Relaxed point defects in Y4Se3As2 (P-3m1)

Each is one defect in a periodic cell, named by the atoms that it adds and removes. Nearby atoms may have rearranged, and its site needn't be the most stable one. Unless it was free, the lattice is the bulk crystal's, which may come from another functional.

As in place of one Y atom (As15Se21Y27, charge -2), relaxed in r2SCAN+rVV10:
63
Lattice="8.2687 7.1609 0 -2.0672 10.7414 0 0 0 16.2497" pbc="T T T"
Y 2.091 5.963 1.748
Y 6.168 13.107 1.741
Y 6.234 5.986 1.76
Y -0.016 9.532 1.763
Y 4.127 9.605 1.757
Y 2.049 13.18 1.758
As -0.017 2.375 2.368
As -0.002 4.694 3.26
As 4.159 4.788 3.293
As 2.072 8.328 3.291
As 6.215 8.392 3.295
As 4.107 11.934 3.303
As -0.023 11.963 3.281
As 6.206 15.487 3.3
Y 4.129 14.328 5.148
Y 2.075 3.577 5.161
Y -0.01 7.179 5.181
Y 4.102 7.158 5.194
Y 8.263 7.165 5.172
Y 2.095 10.742 5.179
Y 6.187 10.753 5.166
Se -0.004 2.385 6.532
Se 2.054 5.955 6.55
Se 6.193 5.963 6.535
Se 0.003 9.541 6.537
Se 2.07 13.122 6.544
Se 6.193 13.127 6.541
Se 4.126 9.545 6.564
Se 0.007 4.784 9.704
Se 4.142 4.777 9.702
Se 2.077 8.363 9.698
Se 6.208 8.363 9.702
Se 0.011 11.938 9.701
Se 4.14 11.941 9.704
Se 6.205 15.523 9.7
Y 2.075 3.578 11.073
Y 0.006 7.168 11.077
Y 4.141 7.16 11.077
Y -2.059 10.741 11.077
Y 2.074 10.738 11.084
Y 6.207 10.743 11.076
Y 4.142 14.322 11.084
As 0.002 2.382 12.938
As 2.062 5.971 12.941
As 6.211 5.982 12.932
As 0.009 9.559 12.942
As 2.06 13.126 12.942
As 6.209 13.124 12.933
As 4.145 9.536 12.952
Y 4.137 4.756 14.426
Y 2.069 8.329 14.434
Y 4.145 11.915 14.426
Y 6.211 15.5 14.435
Y 0 4.738 14.459
Y 6.234 8.338 14.477
Y -0.023 11.934 14.477
Se 2.103 3.633 16.197
Se 0.004 7.155 16.237
Se 4.152 7.178 16.24
Se 2.052 10.752 16.242
Se 6.164 10.786 16.2
Se 4.119 14.333 16.235
Se 6.215 17.821 16.223

As in place of one Y atom (As15Se21Y27, charge -1, atomic moments summing to 0.5 μB), relaxed in r2SCAN+rVV10:
63
Lattice="8.2687 7.1609 0 -2.0672 10.7414 0 0 0 16.2497" pbc="T T T"
Y 2.092 5.955 1.767
Y 6.243 5.977 1.776
Y -0.023 9.53 1.776
Y 4.129 9.594 1.772
Y 6.166 13.094 1.761
Y 2.045 13.177 1.772
As -0.013 2.385 2.321
As -0.003 4.688 3.273
As 4.16 4.798 3.298
As 2.07 8.338 3.295
As 6.246 8.4 3.293
As 4.1 11.936 3.307
As -0.05 11.973 3.281
As 6.211 15.481 3.303
Y 2.074 3.58 5.19
Y -0.009 7.18 5.211
Y 4.107 7.158 5.218
Y 8.263 7.16 5.197
Y 2.089 10.739 5.206
Y 6.186 10.753 5.195
Y 4.128 14.327 5.174
Se -0.004 2.389 6.543
Se 2.059 5.964 6.564
Se 6.193 5.966 6.551
Se 0.002 9.545 6.556
Se 4.125 9.549 6.576
Se 2.069 13.126 6.556
Se 6.193 13.135 6.556
Se 0.008 4.776 9.691
Se 4.141 4.77 9.691
Se 2.076 8.356 9.689
Se 6.208 8.356 9.691
Se 0.01 11.933 9.69
Se 4.142 11.936 9.695
Se 6.206 15.516 9.691
Y 2.074 3.577 11.055
Y 0.007 7.163 11.056
Y 4.141 7.157 11.056
Y -2.06 10.741 11.056
Y 2.075 10.739 11.061
Y 6.21 10.741 11.057
Y 4.141 14.321 11.063
As 0.004 2.382 12.936
As 2.059 5.968 12.936
As 6.21 5.98 12.93
As 4.145 9.534 12.941
As 0.01 9.558 12.936
As 2.058 13.124 12.935
As 6.212 13.12 12.931
Y 0 4.744 14.449
Y 4.136 4.766 14.404
Y 2.071 8.342 14.409
Y 4.143 11.924 14.405
Y 6.209 15.511 14.41
Y 6.23 8.349 14.458
Y -0.018 11.943 14.459
Se 2.122 3.632 16.204
Se 0.005 7.153 16.243
Se 4.147 7.175 16.244
Se 2.053 10.747 16.246
Se 6.144 10.781 16.207
Se 4.126 14.329 16.237
Se 6.21 17.819 16.22

Y in place of one Se atom (As14Se20Y29, charge +1, atomic moments summing to 1.3 μB), loosely relaxed in r2SCAN+rVV10:
63
Lattice="8.2687 7.1609 0 -2.0672 10.7414 0 0 0 16.2497" pbc="T T T"
Se 2.148 3.618 0.015
Se -0.006 7.049 0.021
Se 4.071 7.205 0.013
Se 2.125 10.759 0.015
Se 4.117 14.266 0.018
Y 0.009 2.38 1.805
Y 6.206 5.958 1.815
Y -0.006 9.541 1.806
Y 2.069 5.962 1.873
Y 4.139 9.547 1.888
Y 2.079 13.116 1.89
Y 6.194 13.109 1.892
As 0.006 4.737 3.321
As 4.16 4.781 3.32
As 6.223 8.344 3.299
As 2.047 8.362 3.314
As -0.008 11.92 3.296
As 6.206 15.519 3.297
As 4.137 11.925 3.353
Y 2.065 3.572 5.224
Y 0.003 7.156 5.221
Y 4.141 7.152 5.22
Y -2.064 10.735 5.201
Y 2.062 10.733 5.229
Y 6.205 10.727 5.23
Y 4.139 14.317 5.233
Se 0.002 2.371 6.581
Se 2.071 5.963 6.578
Se 6.21 5.966 6.577
Se -0.007 9.543 6.578
Se 4.133 9.534 6.58
Se 2.065 13.125 6.58
Se 6.211 13.121 6.581
Se 4.137 11.947 9.623
Se 0.007 4.763 9.689
Se 4.157 4.795 9.693
Se 6.18 8.293 9.682
Se 2.04 8.373 9.684
Se -0.058 12 9.674
Se 6.274 15.54 9.668
Y 2.03 10.804 10.945
Y 0 0.002 11.046
Y 2.09 3.623 11.047
Y 4.089 7.171 11.04
Y 6.181 10.701 10.957
Y 4.204 14.34 10.969
Y 0.014 7.141 11.051
As 3.927 9.624 12.831
As 6.236 12.951 12.831
As 2.214 13.26 12.831
As 2.067 5.978 12.963
As -0.001 2.262 13.077
As 6.315 6.034 13.077
As -0.119 9.613 13.084
Y 5.799 8.586 14.371
Y 4.132 11.948 14.434
Y 0.386 12.174 14.398
Y 6.206 15.072 14.426
Y 0.049 4.69 14.453
Y 4.188 4.875 14.464
Y 1.953 8.375 14.47
Y 8.258 7.161 14.983
Se 6.169 10.784 16.247

Y in place of one Se atom (As14Se20Y29, charge +3), relaxed in r2SCAN+rVV10:
63
Lattice="8.2687 7.1609 0 -2.0672 10.7414 0 0 0 16.2497" pbc="T T T"
Y -0.001 2.39 1.81
Y 2.066 5.99 1.789
Y 6.194 5.967 1.77
Y 0.017 9.535 1.79
Y 4.115 9.543 1.791
Y 2.073 13.129 1.777
Y 6.201 13.135 1.771
As -0.005 4.789 3.271
As 4.146 4.779 3.285
As 6.185 8.34 3.269
As 2.066 8.354 3.321
As 0.017 11.925 3.27
As 4.135 11.949 3.292
As 6.189 15.51 3.288
Y 2.139 3.625 4.991
Y 6.126 10.777 5.001
Y 6.197 17.827 5.003
Y -0.009 7.154 5.213
Y 4.134 7.16 5.212
Y 2.057 10.747 5.209
Y 4.132 14.328 5.249
Se 4.223 9.576 6.548
Se 2.039 5.873 6.554
Se 6.279 6.042 6.568
Se -0.076 9.619 6.553
Se 6.212 13.023 6.563
Se 1.951 13.167 6.56
Y 0.026 2.407 8.124
Se 0.003 4.695 9.61
Se 4.117 4.766 9.642
Se 2.078 8.35 9.628
Se 6.297 8.408 9.592
Se 4.156 11.907 9.64
Se -0.06 11.976 9.595
Se 6.218 15.533 9.646
Y 4.121 7.141 11.002
Y 0.006 7.198 11.013
Y 2.105 10.725 11.011
Y 4.142 14.314 10.994
Y 2.145 3.615 11.148
Y 6.208 17.825 11.142
Y 6.14 10.783 11.152
As 0.002 2.385 12.916
As 2.067 5.983 12.887
As 6.197 5.969 12.89
As 0.025 9.547 12.881
As 4.129 9.529 12.882
As 2.074 13.113 12.9
As 6.216 13.134 12.899
Y 0.009 4.774 14.413
Y 4.142 4.774 14.407
Y 6.204 8.347 14.412
Y 2.069 8.352 14.42
Y 0.004 11.93 14.41
Y 4.143 11.928 14.408
Y 6.208 15.517 14.408
Se 2.077 3.584 16.217
Se -0.002 7.165 16.204
Se 4.133 7.161 16.2
Se -2.061 10.734 16.213
Se 2.069 10.74 16.211
Se 6.197 10.74 16.218
Se 4.139 14.323 16.186

Y in place of one Se atom (As14Se20Y29, charge +5), relaxed in r2SCAN+rVV10:
63
Lattice="8.2687 7.1609 0 -2.0672 10.7414 0 0 0 16.2497" pbc="T T T"
Se -0.002 7.16 0.011
Se 4.135 7.163 0.012
Se -2.051 10.74 0.001
Se 2.067 10.744 0.008
Se 6.19 10.73 0.001
Y -0.003 2.39 1.826
Y 2.066 6.008 1.814
Y 6.225 5.978 1.761
Y 0.031 9.526 1.811
Y 4.094 9.532 1.815
Y 2.042 13.146 1.763
Y 6.194 13.097 1.765
As 4.2 4.813 3.293
As 6.214 8.366 3.349
As -0.016 11.952 3.345
As 4.066 11.982 3.298
As 6.19 15.443 3.294
As -0.008 4.763 3.354
As 2.062 8.361 3.372
Y 2.275 3.713 4.938
Y 5.977 10.865 4.948
Y 6.2 17.661 4.937
Y 0.002 7.132 5.266
Y 4.15 7.198 5.268
Y 2.022 10.756 5.269
Y 4.119 14.326 5.328
Se 2.052 5.859 6.595
Se 6.303 6.072 6.61
Se -0.111 9.625 6.599
Se 4.228 9.612 6.599
Se 6.217 13.001 6.609
Se 1.91 13.182 6.622
Y 0.019 2.369 8.293
Se 0.01 4.681 9.622
Se 2.076 8.341 9.645
Se 6.283 8.392 9.626
Se -0.059 11.965 9.635
Se 4.117 4.762 9.66
Se 4.16 11.896 9.66
Se 6.221 15.535 9.66
Y 4.104 7.127 11.03
Y 0.001 7.203 11.031
Y 2.119 10.712 11.031
Y 4.143 14.311 11.006
Y 2.159 3.62 11.182
Y 6.134 10.79 11.184
Y 6.202 17.803 11.186
As 0.003 2.383 12.941
As 2.061 5.983 12.917
As 6.191 5.963 12.925
As 0.025 9.54 12.916
As 4.127 9.525 12.916
As 2.079 13.11 12.923
As 6.215 13.136 12.927
Y 0.003 4.772 14.429
Y 4.134 4.771 14.419
Y 2.071 8.353 14.429
Y 6.208 8.351 14.428
Y 0.005 11.937 14.425
Y 4.142 11.929 14.42
Y 6.207 15.519 14.421
Se 2.062 3.596 16.248
Se 4.133 14.321 16.23

Y in place of one Se atom (As14Se20Y29, charge -1), relaxed in r2SCAN+rVV10:
63
Lattice="8.2687 7.1609 0 -2.0672 10.7414 0 0 0 16.2497" pbc="T T T"
Se 2.174 3.65 0.04
Se 0.007 7.019 0.048
Se 4.036 7.218 0.038
Se 2.157 10.737 0.044
Se 6.158 10.816 0.029
Se 4.082 14.259 0.048
Y 0.012 2.366 1.728
Y -0.024 9.559 1.732
Y 6.213 5.974 1.752
Y 2.066 5.962 1.858
Y 4.13 9.545 1.874
Y 2.073 13.124 1.871
Y 6.201 13.107 1.871
As -0.002 4.721 3.313
As 4.169 4.785 3.314
As 6.228 8.345 3.284
As 2.03 8.375 3.307
As -0.016 11.914 3.286
As 4.135 11.93 3.348
As 6.203 15.528 3.273
Y 2.065 3.569 5.188
Y 0 7.153 5.181
Y 4.139 7.155 5.182
Y 2.055 10.733 5.198
Y 6.204 10.722 5.199
Y 4.14 14.318 5.204
Y 6.199 17.894 5.165
Se 0 2.367 6.561
Se 2.068 5.963 6.557
Se 6.206 5.967 6.56
Se -0.015 9.54 6.557
Se 4.128 9.535 6.563
Se 2.064 13.125 6.562
Se 6.209 13.118 6.561
Se 0.008 4.754 9.736
Se 4.163 4.804 9.748
Se 6.17 8.31 9.72
Se 2.034 8.373 9.738
Se -0.031 11.998 9.711
Se 4.133 11.95 9.682
Se 6.255 15.521 9.708
Y 6.178 10.708 11.047
Y 2.039 10.797 11.043
Y 0.002 0.001 11.064
Y 2.09 3.618 11.113
Y 0.002 7.137 11.114
Y 4.091 7.179 11.113
Y 4.192 14.336 11.072
As 3.96 9.609 12.889
As 6.24 12.976 12.869
As 2.18 13.244 12.889
As 2.061 5.979 13.011
As 0 2.271 13.069
As 6.313 6.027 13.086
As -0.111 9.613 13.073
Y 0.017 4.685 14.49
Y 4.186 4.858 14.503
Y 1.943 8.392 14.502
Y 5.835 8.565 14.469
Y 4.134 11.955 14.487
Y 0.345 12.151 14.5
Y 6.196 15.101 14.521
Y 6.201 17.895 14.933

Y in place of one Se atom (As14Se20Y29, charge +2, atomic moments summing to 0.6 μB), relaxed in r2SCAN+rVV10:
63
Lattice="8.2687 7.1609 0 -2.0672 10.7414 0 0 0 16.2497" pbc="T T T"
Se 2.143 3.619 0.012
Se -0.004 7.061 0.02
Se 4.117 7.207 0.01
Se 2.07 10.774 0.004
Se 4.127 14.281 0.015
Y 0.013 2.382 1.827
Y 6.205 5.943 1.875
Y 2.071 5.962 1.889
Y 0.001 9.524 1.87
Y 4.142 9.549 1.902
Y 2.08 13.11 1.906
Y 6.192 13.11 1.905
As 0.008 4.738 3.329
As 4.155 4.773 3.337
As 6.225 8.346 3.31
As 2.059 8.356 3.333
As -0.009 11.919 3.311
As 6.208 15.506 3.328
As 4.139 11.922 3.362
Y 2.063 3.57 5.246
Y 4.146 7.148 5.245
Y 0.007 7.15 5.248
Y -2.063 10.734 5.226
Y 6.206 10.725 5.248
Y 2.069 10.735 5.251
Y 4.14 14.31 5.257
Se 0.001 2.371 6.599
Se 2.076 5.959 6.598
Se 6.213 5.961 6.595
Se -0.002 9.542 6.594
Se 4.137 9.531 6.596
Se 2.063 13.123 6.598
Se 6.214 13.115 6.599
Se 4.131 11.949 9.592
Se 0.005 4.766 9.667
Se 4.158 4.793 9.675
Se 6.168 8.274 9.675
Se 2.04 8.379 9.666
Se -0.07 12.008 9.669
Se 6.289 15.553 9.652
Y 6.173 10.698 10.904
Y 2.026 10.814 10.907
Y 4.218 14.342 10.922
Y 2.089 3.64 11.02
Y 0.019 7.136 11.024
Y 4.069 7.163 11.024
Y 8.264 7.166 11.026
As 3.898 9.639 12.81
As 6.225 12.922 12.793
As 2.243 13.287 12.804
As 2.058 5.979 12.958
As 0 2.255 13.077
As 6.318 6.044 13.09
As -0.122 9.617 13.104
Y 5.753 8.632 14.339
Y 4.13 11.951 14.436
Y 0.425 12.224 14.356
Y 6.213 15.014 14.387
Y 0.051 4.692 14.461
Y 4.18 4.889 14.471
Y 1.954 8.366 14.481
Y 6.191 17.876 14.896
Se 6.165 10.776 16.242

Y in place of one Se atom (As14Se20Y29, charge +4, atomic moments summing to 0.4 μB), relaxed in r2SCAN+rVV10:
63
Lattice="8.2687 7.1609 0 -2.0672 10.7414 0 0 0 16.2497" pbc="T T T"
Y -0.007 2.388 1.815
Y 2.063 5.998 1.821
Y 6.202 5.969 1.794
Y 0.018 9.531 1.82
Y 4.102 9.537 1.824
Y 2.06 13.134 1.796
Y 6.193 13.121 1.796
As -0.01 4.775 3.319
As 4.157 4.791 3.31
As 6.2 8.358 3.317
As -0.006 11.943 3.314
As 4.105 11.959 3.317
As 6.188 15.488 3.311
As 2.06 8.36 3.36
Y 2.177 3.656 5.002
Y 6.074 10.81 5.014
Y 6.194 17.769 5.002
Y -0.012 7.152 5.255
Y 4.135 7.175 5.256
Y 2.041 10.754 5.255
Y 4.118 14.327 5.299
Se 2.037 5.873 6.588
Se 6.282 6.052 6.602
Se -0.094 9.625 6.592
Se 4.216 9.592 6.588
Se 6.207 13.023 6.6
Se 1.932 13.175 6.609
Y 0.029 2.377 8.209
Se 0.01 4.684 9.625
Se 2.079 8.344 9.649
Se 6.29 8.397 9.622
Se -0.053 11.965 9.633
Se 4.119 4.761 9.664
Se 4.161 11.899 9.664
Se 6.221 15.534 9.665
Y 4.116 7.133 11.026
Y 0.004 7.195 11.03
Y 2.114 10.718 11.031
Y 4.145 14.311 11.012
Y 2.15 3.614 11.174
Y 6.144 10.783 11.176
Y 6.207 17.816 11.174
As 0.004 2.383 12.945
As 2.066 5.98 12.913
As 6.196 5.965 12.922
As 0.023 9.54 12.913
As 4.13 9.527 12.913
As 2.077 13.111 12.923
As 6.216 13.133 12.926
Y 0.006 4.775 14.434
Y 4.138 4.773 14.425
Y 2.072 8.353 14.432
Y 6.205 8.351 14.434
Y 0.008 11.934 14.431
Y 4.141 11.931 14.425
Y 6.207 15.517 14.426
Se 2.072 3.589 16.245
Se -0.002 7.164 16.246
Se 4.132 7.16 16.247
Se -2.061 10.734 16.245
Se 2.069 10.74 16.247
Se 6.19 10.74 16.246
Se 4.134 14.321 16.225

Y in place of one As atom (As13Se21Y29, charge +2), loosely relaxed in r2SCAN+rVV10:
63
Lattice="8.2687 7.1609 0 -2.0672 10.7414 0 0 0 16.2497" pbc="T T T"
Se 6.194 10.759 0.006
Se 6.199 17.873 0.008
Y -0.009 2.405 1.851
Y 2.073 5.99 1.862
Y 6.202 5.984 1.854
Y -0.008 9.566 1.852
Y 4.124 9.569 1.856
Y 2.071 13.158 1.863
Y 6.191 13.151 1.862
As -0.006 4.785 3.329
As 4.134 4.785 3.343
As 2.063 8.36 3.34
As 6.195 8.35 3.328
As 0.005 11.944 3.323
As 4.128 11.94 3.337
As 6.204 15.517 3.343
Y 2.038 3.6 5.215
Y 2.059 10.736 5.245
Y 6.193 10.707 5.211
Y -2.043 10.752 5.214
Y 4.131 14.324 5.227
Y -0.002 7.158 5.25
Y 4.121 7.168 5.25
Se -0.005 2.385 6.606
Se 2.06 5.958 6.647
Se 6.229 5.984 6.582
Se -0.006 9.547 6.634
Se 4.133 9.551 6.637
Se 2.033 13.147 6.588
Se 6.188 13.08 6.588
Se 4.713 5.172 9.531
Se 3.503 12.214 9.526
Se 6.291 14.839 9.502
Se 2.082 8.361 9.734
Se 6.386 8.533 9.848
Se 0.072 4.53 9.872
Se -0.251 11.982 9.855
Y 2.711 3.852 10.593
Y 5.618 11.12 10.628
Y 6.132 17.197 10.629
Y 0.12 7.034 11.176
Y 4.194 7.315 11.183
Y 1.893 10.688 11.188
Y 4.153 14.304 11.241
Y -0.007 2.384 11.601
As 2.134 5.877 12.869
As 6.303 6.054 12.902
As -0.137 9.56 12.865
As 4.2 9.643 12.878
As 6.238 13.034 12.896
As 1.956 13.179 12.894
Y 2.071 8.355 14.389
Y 0.025 4.755 14.542
Y 4.173 4.773 14.464
Y 6.2 8.391 14.545
Y -0.022 11.923 14.539
Y 4.1 11.946 14.456
Y 6.202 15.475 14.472
Se 2.092 3.586 16.244
Se 0.024 7.133 16.211
Se 4.139 7.178 16.212
Se 2.044 10.718 16.212
Se 4.135 14.317 16.241

Y in place of one As atom (As13Se21Y29, charge +4), relaxed in r2SCAN+rVV10:
63
Lattice="8.2687 7.1609 0 -2.0672 10.7414 0 0 0 16.2497" pbc="T T T"
Se 4.12 14.321 0.149
Se 2.065 3.6 0.173
Se -0.007 7.151 0.186
Se 4.137 7.169 0.182
Se 2.043 10.747 0.192
Se 6.165 10.741 0.159
Se 6.199 17.893 0.17
Y -0.016 2.392 1.851
Y 6.196 5.948 1.889
Y 2.079 5.999 1.92
Y -0.001 9.519 1.925
Y 4.092 9.555 1.922
Y 6.157 13.137 1.893
Y 2.077 13.157 1.905
As -0.018 4.799 3.408
As 6.179 8.347 3.412
As 0.008 11.937 3.409
As 4.152 4.8 3.481
As 2.055 8.357 3.545
As 4.1 11.954 3.475
As 6.187 15.487 3.475
Y 0.005 0.024 5.06
Y 2.035 3.591 5.055
Y 6.2 10.729 5.069
Y -0.033 7.149 5.32
Y 4.143 7.173 5.325
Y 2.055 10.756 5.323
Y 4.133 14.329 5.31
Se 2.043 5.88 6.713
Se 6.297 6.04 6.7
Se -0.092 9.61 6.715
Se 4.223 9.601 6.737
Se 6.187 13.004 6.718
Se 1.959 13.188 6.69
Se -0.012 2.394 6.775
Y 2.363 3.749 8.637
Y 6.014 10.86 8.691
Y 6.173 17.601 8.667
Se 4.429 4.993 9.753
Se 3.89 12.018 9.803
Se 6.249 15.176 9.759
Se 2.07 8.337 9.867
Se -0.053 11.967 9.87
Se 0.075 4.606 10.029
Se 6.416 8.455 10.127
Y 0.039 7.193 11.344
Y 4.089 7.188 11.348
Y 2.071 10.677 11.334
Y 4.135 14.315 11.307
Y 0.219 2.354 11.597
As 2.004 5.943 13.12
As 6.153 5.995 13.117
As 4.162 9.521 13.131
As -0.022 9.623 13.109
As 1.988 13.088 13.088
As 6.241 13.136 13.115
Y 4.078 4.738 14.521
Y 4.163 11.931 14.506
Y 6.171 15.574 14.517
Y -0.02 4.827 14.616
Y 6.15 8.327 14.603
Y 2.045 8.362 14.579
Y 0.048 11.908 14.655

Y in place of one As atom (As13Se21Y29, charge +6), relaxed in r2SCAN+rVV10:
63
Lattice="8.2687 7.1609 0 -2.0672 10.7414 0 0 0 16.2497" pbc="T T T"
Se 2.076 3.519 0.07
Se -2 10.729 0.055
Se 6.307 10.666 0.087
Se 4.204 14.28 0.117
Se 4.13 7.082 0.198
Se 0.059 7.206 0.19
Se 2.157 10.677 0.156
Y 0.043 2.345 1.852
Y 6.26 5.885 1.897
Y 0.059 9.523 1.946
Y 4.149 9.511 1.945
Y 2.131 13.115 1.877
Y 6.205 13.118 1.904
Y 2.101 5.963 1.959
As 0.023 4.767 3.399
As 4.186 4.756 3.436
As 6.236 8.291 3.394
As 0.053 11.925 3.396
As 4.138 11.925 3.44
As 2.105 8.333 3.527
As 6.25 15.471 3.459
Y 6.254 10.684 5.012
Y 2.06 3.576 5.086
Y -2.024 10.729 5.093
Y 4.185 7.092 5.342
Y 2.039 10.774 5.31
Y 4.124 14.338 5.319
Y 0.05 7.165 5.354
Se 4.203 9.564 6.616
Se 6.212 13.026 6.608
Se 2.081 5.834 6.748
Se 6.356 6.02 6.738
Se 1.951 13.192 6.715
Se 0.028 2.367 6.781
Se -0.061 9.63 6.777
Y 5.695 11.013 8.472
Y 2.23 3.603 8.774
Y -2.034 10.666 8.771
Se -0.185 4.812 9.666
Se 4.341 4.938 9.728
Se 3.625 12.137 9.677
Se 2.077 8.391 9.818
Se 6.097 8.557 9.766
Se 6.243 15.376 9.837
Se 1.504 1.549 10.657
Y 4.135 14.331 11.242
Y 0.08 7.184 11.253
Y 4.095 7.16 11.253
Y 1.979 10.715 11.286
Y 7.441 10.126 11.518
As 4.346 9.498 13.023
As 6.372 12.975 13.005
As 2.055 5.875 13.065
As 6.216 5.974 13.065
As 0.091 9.492 13.128
As 2.188 13.021 13.112
Y 4.143 4.657 14.48
Y 2.185 8.313 14.516
Y 4.309 11.861 14.506
Y 6.227 15.513 14.453
Y 0.274 11.777 14.594
Y 0.089 5.037 14.747
Y 6.024 8.132 14.723

Y in place of one As atom (As13Se21Y29, charge +3, atomic moments summing to 0.5 μB), relaxed in r2SCAN+rVV10:
63
Lattice="8.2687 7.1609 0 -2.0672 10.7414 0 0 0 16.2497" pbc="T T T"
Se 2.076 3.596 0.146
Se -2.056 10.73 0.143
Se 4.138 14.321 0.128
Se -0.002 7.156 0.166
Se 4.141 7.164 0.17
Se 2.057 10.745 0.167
Se 6.179 10.738 0.15
Y -0.004 2.389 1.831
Y 6.206 5.946 1.872
Y 2.082 5.994 1.901
Y 0.008 9.522 1.901
Y 4.097 9.554 1.901
Y 6.172 13.136 1.876
Y 2.083 13.152 1.876
As -0.008 4.79 3.394
As 6.184 8.343 3.396
As 0.016 11.933 3.395
As 4.159 4.792 3.458
As 2.059 8.352 3.528
As 4.102 11.953 3.456
As 6.198 15.486 3.463
Y 0.007 0.034 5.034
Y 2.044 3.601 5.031
Y 6.204 10.742 5.029
Y -0.02 7.161 5.286
Y 4.152 7.175 5.283
Y 2.052 10.771 5.277
Y 4.127 14.343 5.272
Se 2.054 5.874 6.696
Se 6.298 6.035 6.688
Se -0.084 9.612 6.705
Se 4.213 9.594 6.7
Se 6.187 13.015 6.681
Se 1.96 13.179 6.683
Se -0.009 2.391 6.756
Y 2.339 3.716 8.626
Y 5.964 10.884 8.621
Y 6.188 17.616 8.637
Se 4.404 4.97 9.753
Se 3.856 12.037 9.773
Se 6.252 15.208 9.769
Se 2.073 8.345 9.863
Se 0.026 4.638 9.959
Se 6.333 8.45 10.008
Se -0.134 12.004 9.984
Y 0.045 7.189 11.342
Y 4.087 7.172 11.343
Y 2.075 10.682 11.336
Y 4.141 14.313 11.301
Y 0.011 2.419 11.564
As 2.017 5.932 13.111
As 6.178 5.999 13.099
As 4.186 9.512 13.107
As 0.007 9.594 13.112
As 2.042 13.084 13.093
As 6.259 13.119 13.097
Y 4.102 4.726 14.518
Y 4.185 11.909 14.515
Y 6.194 15.553 14.516
Y -0.007 4.814 14.626
Y 2.072 8.343 14.584
Y 6.157 8.308 14.622
Y 0.052 11.904 14.62

Y in place of one As atom (As13Se21Y29, charge +1, atomic moments summing to 0.6 μB), loosely relaxed in r2SCAN+rVV10:
63
Lattice="8.2687 7.1609 0 -2.0672 10.7414 0 0 0 16.2497" pbc="T T T"
Se 2.095 3.563 0.004
Se 6.197 17.878 0.002
Y -0.006 2.403 1.83
Y 2.079 5.988 1.826
Y 6.205 5.982 1.835
Y -0.008 9.565 1.827
Y 4.12 9.573 1.821
Y 2.066 13.149 1.842
Y 6.192 13.152 1.842
As -0.002 4.786 3.314
As 4.132 4.784 3.329
As 2.063 8.358 3.325
As 6.193 8.355 3.313
As 0.002 11.939 3.316
As 4.131 11.935 3.325
As 6.205 15.518 3.333
Y 2.04 3.6 5.196
Y -0.003 7.16 5.226
Y 4.126 7.169 5.224
Y 2.059 10.737 5.224
Y 6.196 10.714 5.193
Y -2.048 10.753 5.201
Y 4.131 14.322 5.206
Se -0.004 2.387 6.594
Se 2.062 5.962 6.62
Se 6.224 5.978 6.567
Se -0.004 9.546 6.615
Se 4.134 9.55 6.616
Se 2.034 13.146 6.571
Se 6.191 13.086 6.578
Se 4.684 5.164 9.543
Se 3.509 12.216 9.531
Se 6.29 14.915 9.535
Se 2.092 8.362 9.755
Se 0.07 4.548 9.872
Se 6.386 8.524 9.874
Se -0.258 12.004 9.911
Y 5.617 11.124 10.634
Y 2.694 3.861 10.655
Y 6.152 17.235 10.771
Y 0.115 7.037 11.193
Y 4.194 7.306 11.216
Y 1.898 10.696 11.208
Y 4.151 14.317 11.261
Y -0.045 2.428 11.646
As 2.143 5.882 12.875
As 6.269 6.004 12.934
As -0.086 9.498 12.901
As 4.198 9.649 12.877
As 6.237 13.024 12.899
As 1.981 13.163 12.913
Y 2.081 8.339 14.411
Y 0.045 4.743 14.535
Y 4.162 4.779 14.471
Y 6.215 8.372 14.522
Y -0.062 11.928 14.474
Y 4.102 11.938 14.462
Y 6.207 15.455 14.469
Se 0.019 7.129 16.212
Se 4.159 7.175 16.22
Se 2.027 10.737 16.203
Se 6.2 10.755 16.245
Se 4.133 14.317 16.246

Y in place of one As atom (As13Se21Y29, charge +5, atomic moments summing to 0.4 μB), relaxed in r2SCAN+rVV10:
63
Lattice="8.2687 7.1609 0 -2.0672 10.7414 0 0 0 16.2497" pbc="T T T"
Se 2.092 3.546 0.111
Se -2.011 10.714 0.095
Se 2.102 10.712 0.136
Se 6.25 10.698 0.146
Se 4.191 14.29 0.124
Se 4.161 7.122 0.181
Se 0.048 7.161 0.171
Y 0.033 2.356 1.852
Y 6.252 5.904 1.89
Y 2.112 5.973 1.932
Y 0.047 9.514 1.919
Y 4.13 9.533 1.922
Y 2.116 13.12 1.872
Y 6.201 13.122 1.896
As 0.024 4.779 3.4
As 4.183 4.766 3.444
As 6.221 8.308 3.394
As 0.044 11.924 3.395
As 2.094 8.339 3.525
As 4.128 11.939 3.451
As 6.239 15.475 3.465
Y 6.244 10.698 5.016
Y 2.061 3.581 5.079
Y -2.033 10.736 5.082
Y 4.177 7.11 5.333
Y 0.04 7.16 5.342
Y 2.045 10.771 5.301
Y 4.127 14.339 5.314
Se 4.208 9.577 6.635
Se 6.208 13.025 6.628
Se 2.078 5.842 6.74
Se 6.345 6.028 6.727
Se 1.952 13.188 6.71
Se 0.02 2.374 6.779
Se -0.064 9.629 6.758
Y 5.772 10.981 8.509
Y 2.243 3.605 8.759
Y -2.026 10.626 8.754
Se 4.345 4.933 9.736
Se 3.683 12.109 9.689
Se -0.14 4.765 9.75
Se 2.076 8.378 9.828
Se 6.137 8.519 9.805
Se 6.247 15.331 9.806
Se 1.586 1.481 10.549
Y 0.075 7.181 11.276
Y 4.093 7.156 11.275
Y 2.003 10.708 11.295
Y 4.141 14.326 11.252
Y 7.553 10.008 11.603
As 4.318 9.506 13.03
As 6.345 12.998 13.02
As 2.053 5.887 13.077
As 6.222 5.985 13.07
As 0.076 9.506 13.125
As 2.162 13.045 13.108
Y 4.149 4.69 14.485
Y 2.164 8.321 14.527
Y 0.137 11.86 14.516
Y 4.271 11.873 14.507
Y 6.232 15.503 14.462
Y 0.071 4.909 14.688
Y 6.125 8.217 14.667
